Relaxed structures: La(001) on Al-ended Ti2AlC(0001) (211 MAX structure)

The metal film is strained to fit the substrate, and the learned potential PET-MAD placed it. DFT then relaxed the substrate's upper half and the film's two nearest planes, with the rest of the film rigid.

The strained film alone (28 La atoms), relaxed in r2SCAN+rVV10:
28
Lattice="6.0988 -5.2817 0 6.0988 10.5635 0 0 0 33.3862" pbc="T T F"
La 5.09 -2.326 19.839
La 9.418 0.673 19.773
La 5.959 1.486 19.821
La 2.434 2.166 19.78
La 10.309 4.45 19.79
La 6.8 5.187 19.797
La 7.671 8.967 19.794
La 6.381 -4.581 22.304
La 7.253 -0.776 22.317
La 3.758 -0.081 22.295
La 8.116 2.99 22.288
La 4.576 3.703 22.338
La 9.008 6.735 22.279
La 5.487 7.475 22.325
La 5.063 -2.326 24.833
La 9.419 0.693 24.833
La 5.934 1.447 24.833
La 2.449 2.202 24.833
La 10.29 4.465 24.833
La 6.805 5.22 24.833
La 7.677 8.992 24.833
La 6.37 -4.589 27.448
La 7.241 -0.817 27.448
La 3.756 -0.062 27.448
La 8.112 2.956 27.448
La 4.627 3.711 27.448
La 8.984 6.729 27.448
La 5.498 7.483 27.448

The substrate's slab alone (24 Al, 24 C and 48 Ti atoms), relaxed in r2SCAN+rVV10:
96
Lattice="6.0988 -5.2817 0 6.0988 10.5635 0 0 0 33.3862" pbc="T T F"
Ti 6.098 -3.521 5.5
Ti 1.524 -0.88 5.5
Ti 4.574 -0.88 5.5
Ti 7.623 -0.88 5.5
Ti 3.049 1.761 5.5
Ti 6.098 1.761 5.5
Ti 9.148 1.761 5.5
Ti 4.574 4.401 5.5
Ti 7.623 4.401 5.5
Ti 10.672 4.401 5.5
Ti 6.098 7.042 5.5
Ti 9.148 7.042 5.5
C 4.573 -2.641 6.618
C -0.001 0 6.618
C 3.049 0 6.618
C 6.098 0 6.618
C 1.524 2.641 6.618
C 4.574 2.641 6.618
C 7.623 2.641 6.618
C 3.049 5.281 6.618
C 6.098 5.281 6.618
C 9.148 5.281 6.618
C 4.574 7.922 6.618
C 7.623 7.922 6.618
Ti 3.049 -1.761 7.792
Ti 6.098 -1.761 7.792
Ti 1.524 0.88 7.792
Ti 4.573 0.88 7.792
Ti 7.623 0.88 7.792
Ti 3.049 3.52 7.792
Ti 6.098 3.52 7.792
Ti 9.148 3.52 7.792
Ti 4.573 6.161 7.792
Ti 7.623 6.161 7.792
Ti 10.672 6.161 7.792
Ti 6.098 8.802 7.792
Al 6.099 -3.521 10.059
Al 1.525 -0.88 10.059
Al 4.574 -0.88 10.059
Al 7.624 -0.88 10.059
Al 3.049 1.761 10.059
Al 6.099 1.761 10.059
Al 9.148 1.761 10.059
Al 4.574 4.401 10.059
Al 7.624 4.401 10.059
Al 10.673 4.401 10.059
Al 6.099 7.042 10.059
Al 9.148 7.042 10.059
Ti 3.049 -1.761 12.334
Ti 6.099 -1.761 12.334
Ti 1.525 0.88 12.334
Ti 4.574 0.88 12.334
Ti 7.624 0.88 12.334
Ti 3.049 3.521 12.334
Ti 6.099 3.521 12.334
Ti 9.148 3.521 12.334
Ti 4.574 6.162 12.334
Ti 7.624 6.162 12.334
Ti 10.673 6.162 12.334
Ti 6.099 8.803 12.334
C 4.574 -2.641 13.472
C 0 0 13.472
C 3.049 0 13.472
C 6.098 0 13.472
C 1.524 2.641 13.472
C 4.574 2.641 13.472
C 7.623 2.641 13.472
C 3.049 5.282 13.472
C 6.098 5.282 13.472
C 9.148 5.282 13.472
C 4.574 7.923 13.472
C 7.623 7.923 13.472
Ti 6.098 -3.521 14.634
Ti 1.524 -0.88 14.634
Ti 4.574 -0.88 14.634
Ti 7.623 -0.88 14.634
Ti 3.049 1.761 14.634
Ti 6.098 1.761 14.634
Ti 9.148 1.761 14.634
Ti 4.574 4.402 14.634
Ti 7.623 4.402 14.634
Ti 10.672 4.402 14.634
Ti 6.098 7.042 14.634
Ti 9.148 7.042 14.634
Al 3.049 -1.76 16.864
Al 6.098 -1.76 16.864
Al 1.524 0.88 16.864
Al 4.574 0.88 16.864
Al 7.623 0.88 16.864
Al 3.049 3.521 16.864
Al 6.098 3.521 16.864
Al 9.148 3.521 16.864
Al 4.574 6.162 16.864
Al 7.623 6.162 16.864
Al 10.673 6.162 16.864
Al 6.098 8.803 16.864

The strained film alone (28 La atoms), relaxed in r2SCAN+rVV10:
28
Lattice="6.0988 -5.2817 0 6.0988 10.5635 0 0 0 33.3862" pbc="T T F"
La 4.657 -3.206 19.254
La 9.014 -0.188 19.254
La 5.529 0.567 19.254
La 2.044 1.321 19.254
La 9.885 3.585 19.254
La 6.4 4.339 19.254
La 7.271 8.112 19.254
La 6.837 -1.696 21.752
La 3.352 -0.941 21.752
La 7.709 2.077 21.752
La 4.224 2.831 21.752
La 12.065 5.095 21.752
La 8.58 5.85 21.752
La 5.095 6.604 21.752
La 4.658 -3.206 24.291
La 9.014 -0.188 24.291
La 5.529 0.567 24.291
La 2.044 1.321 24.291
La 9.886 3.585 24.291
La 6.401 4.34 24.291
La 7.272 8.112 24.291
La 6.836 -1.697 26.907
La 3.351 -0.942 26.907
La 7.707 2.076 26.907
La 4.222 2.83 26.907
La 12.064 5.094 26.907
La 8.579 5.849 26.907
La 5.094 6.603 26.907
